Relaxed structures: P-3m1 CaO2H2(0001) on P4/nmm AcOCl(001)

5 cells of CaO2H2(0001) on 3 of AcOCl(001), with [1-100] along [110]; the film is strained by +0.7% and −3.1% in the plane and +0.8% along its normal. The learned potential PET-MAD placed the film on the substrate, for up to three pairs of terminations. DFT then relaxed up to 6 Å on each side of the interface, with the rest of the substrate held and the rest of the film rigid, and the same atoms of each slab alone.

The interface (18 Ac, 20 Ca, 18 Cl, 40 H and 58 O atoms), relaxed in r2SCAN+rVV10:
154
Lattice="4.2392 4.2392 0 -8.4783 4.2392 0 0 0 53.76" pbc="T T F"
Cl -6.369 4.247 7.168
Cl -2.13 4.246 7.168
Cl 2.109 4.247 7.168
Ac -4.238 2.123 8.529
Ac 0.002 2.123 8.529
Ac -4.238 6.362 8.529
O -2.117 2.123 9.781
O 2.122 2.123 9.781
O -8.473 4.242 9.781
O -4.233 4.242 9.781
O 0.006 4.242 9.781
O -2.117 6.362 9.781
Ac -6.36 4.242 11.043
Ac -2.121 4.242 11.043
Ac 2.118 4.242 11.043
Cl -4.239 2.12 12.348
Cl 0 2.12 12.348
Cl -4.239 6.359 12.348
Cl -6.359 4.239 14.217
Cl -2.12 4.239 14.217
Cl 2.12 4.239 14.217
Ac -4.239 2.12 15.558
Ac 0 2.12 15.558
Ac -4.239 6.359 15.558
O 0 0 16.827
O -2.12 2.12 16.827
O 2.12 2.12 16.827
O -4.239 4.239 16.827
O 0 4.239 16.827
O -2.12 6.359 16.827
Ac -6.359 4.239 18.095
Ac -2.12 4.239 18.095
Ac 2.12 4.239 18.095
Cl -4.239 2.12 19.436
Cl 0 2.12 19.436
Cl -4.239 6.359 19.436
Cl -6.359 4.239 21.306
Cl -2.12 4.239 21.306
Cl 2.12 4.239 21.306
Ac -0.006 2.115 22.648
Ac -4.245 6.352 22.647
Ac -0.004 6.354 22.65
O -2.123 2.115 23.912
O 2.111 2.112 23.914
O -4.244 4.235 23.91
O -0.004 4.233 23.915
O 4.231 4.231 23.915
O -2.127 6.354 23.913
Ac -6.366 4.232 25.181
Ac -2.124 4.236 25.186
Ac 2.113 4.233 25.182
Cl -4.224 2.14 26.508
Cl -0.026 2.097 26.522
Cl -4.267 6.323 26.521
H -1.704 1.905 28.507
H 1.291 2.444 28.541
H -4.399 4.512 28.502
H -0.809 5.46 28.522
H -3.83 7.537 28.55
O -1.924 1.773 29.431
O -4.484 4.336 29.44
O -1.11 5.147 29.377
O 1.484 2.619 29.464
O -3.634 7.743 29.466
Ca 0.025 1.194 30.636
Ca -2.507 3.752 30.561
Ca 0.878 4.589 30.554
Ca -5.064 6.283 30.639
Ca -1.671 7.134 30.562
O -3.94 2.316 31.711
O -0.56 3.179 31.747
O 2.817 4.008 31.771
O -6.492 4.837 31.772
O -3.081 5.694 31.751
H -3.928 2.325 32.674
H -0.502 3.23 32.707
H 2.702 4.037 32.727
H -6.464 4.725 32.729
H -3.031 5.752 32.711
H -1.933 1.806 33.265
H 1.444 2.491 33.268
H -4.452 4.323 33.265
H -1.114 5.144 33.262
H -3.769 7.703 33.268
O -1.971 1.744 34.225
O 1.421 2.592 34.225
O -4.514 4.288 34.225
O -1.123 5.136 34.225
O -3.666 7.679 34.225
Ca -0.007 1.164 35.392
Ca -2.55 3.708 35.392
Ca 0.841 4.556 35.392
Ca -5.094 6.251 35.392
Ca -1.703 7.099 35.392
O -3.979 2.278 36.557
O -0.588 3.126 36.557
O 2.804 3.973 36.557
O -6.523 4.821 36.557
O -3.131 5.669 36.557
H -3.969 2.286 37.524
H -0.577 3.134 37.524
H 2.814 3.981 37.524
H -6.512 4.829 37.524
H -3.121 5.677 37.524
H -1.976 1.739 38.027
H 1.415 2.587 38.027
H -4.52 4.283 38.027
H -1.128 5.131 38.027
H -3.672 7.674 38.027
O -1.971 1.744 38.994
O 1.421 2.592 38.994
O -4.514 4.288 38.994
O -1.123 5.136 38.994
O -3.666 7.679 38.994
Ca -0.007 1.164 40.161
Ca -2.55 3.708 40.161
Ca 0.841 4.556 40.161
Ca -5.094 6.251 40.161
Ca -1.703 7.099 40.161
O -3.979 2.278 41.327
O -0.588 3.126 41.327
O 2.804 3.973 41.327
O -6.523 4.821 41.327
O -3.131 5.669 41.327
H -3.973 2.284 42.288
H -0.581 3.132 42.288
H 2.81 3.98 42.288
H -6.516 4.827 42.288
H -3.125 5.675 42.288
H -1.982 1.738 42.869
H 1.41 2.585 42.869
H -4.525 4.281 42.869
H -1.134 5.129 42.869
H -3.677 7.672 42.869
O -1.972 1.748 43.83
O 1.419 2.596 43.83
O -4.516 4.292 43.83
O -1.125 5.139 43.83
O -3.668 7.683 43.83
Ca -0.013 1.164 44.997
Ca -2.556 3.707 44.997
Ca 0.835 4.555 44.997
Ca -5.099 6.251 44.997
Ca -1.708 7.099 44.997
O -3.994 2.271 46.147
O -0.602 3.119 46.147
O 2.789 3.966 46.147
O -6.537 4.814 46.147
O -3.146 5.662 46.147
H -3.971 2.283 47.104
H -0.579 3.131 47.104
H 2.812 3.979 47.104
H -6.514 4.826 47.104
H -3.123 5.674 47.104

The strained slab of P-3m1 CaO2H2(0001) alone (20 Ca, 40 H and 40 O atoms), relaxed in r2SCAN+rVV10:
100
Lattice="4.2392 4.2392 0 -8.4783 4.2392 0 0 0 32" pbc="T T F"
H -2.008 1.703 6.683
H 1.383 2.551 6.683
H -4.552 4.246 6.683
H -1.16 5.094 6.683
H -3.704 7.638 6.683
O -2 1.718 7.641
O 1.391 2.566 7.641
O -4.543 4.262 7.641
O -1.152 5.109 7.641
O -3.696 7.653 7.641
Ca -0.042 1.131 8.793
Ca -2.586 3.675 8.793
Ca 0.805 4.523 8.793
Ca -5.129 6.218 8.793
Ca -1.738 7.066 8.793
O -4.018 2.243 9.953
O -0.627 3.091 9.953
O 2.765 3.939 9.953
O -6.562 4.787 9.953
O -3.17 5.634 9.953
H -4.009 2.252 10.916
H -0.617 3.1 10.916
H 2.774 3.948 10.916
H -6.552 4.796 10.916
H -3.161 5.644 10.916
H -2.026 1.7 11.485
H 1.366 2.548 11.485
H -4.569 4.244 11.485
H -1.178 5.092 11.485
H -3.721 7.635 11.485
O -2.023 1.707 12.449
O 1.368 2.555 12.449
O -4.567 4.25 12.449
O -1.175 5.098 12.449
O -3.719 7.642 12.449
Ca -0.06 1.127 13.616
Ca -2.603 3.67 13.616
Ca 0.788 4.518 13.616
Ca -5.147 6.214 13.616
Ca -1.755 7.062 13.616
O -4.032 2.24 14.782
O -0.64 3.088 14.782
O 2.751 3.936 14.782
O -6.575 4.784 14.782
O -3.184 5.631 14.782
H -4.021 2.248 15.748
H -0.63 3.096 15.748
H 2.761 3.944 15.748
H -6.565 4.792 15.748
H -3.174 5.64 15.748
H -2.029 1.702 16.251
H 1.362 2.55 16.251
H -4.573 4.245 16.251
H -1.181 5.093 16.251
H -3.725 7.637 16.251
O -2.023 1.707 17.218
O 1.368 2.555 17.218
O -4.567 4.25 17.218
O -1.175 5.098 17.218
O -3.719 7.642 17.218
Ca -0.06 1.127 18.385
Ca -2.603 3.67 18.385
Ca 0.788 4.518 18.385
Ca -5.147 6.214 18.385
Ca -1.755 7.062 18.385
O -4.032 2.24 19.551
O -0.64 3.088 19.551
O 2.751 3.936 19.551
O -6.575 4.784 19.551
O -3.184 5.631 19.551
H -4.025 2.246 20.512
H -0.634 3.094 20.512
H 2.757 3.942 20.512
H -6.569 4.79 20.512
H -3.177 5.638 20.512
H -2.034 1.7 21.093
H 1.357 2.548 21.093
H -4.578 4.244 21.093
H -1.187 5.091 21.093
H -3.73 7.635 21.093
O -2.025 1.71 22.054
O 1.366 2.558 22.054
O -4.569 4.254 22.054
O -1.177 5.102 22.054
O -3.721 7.645 22.054
Ca -0.065 1.126 23.221
Ca -2.609 3.67 23.221
Ca 0.783 4.518 23.221
Ca -5.152 6.213 23.221
Ca -1.761 7.061 23.221
O -4.046 2.233 24.371
O -0.655 3.081 24.371
O 2.737 3.929 24.371
O -6.59 4.777 24.371
O -3.198 5.625 24.371
H -4.023 2.245 25.328
H -0.632 3.093 25.328
H 2.759 3.941 25.328
H -6.567 4.789 25.328
H -3.176 5.637 25.328
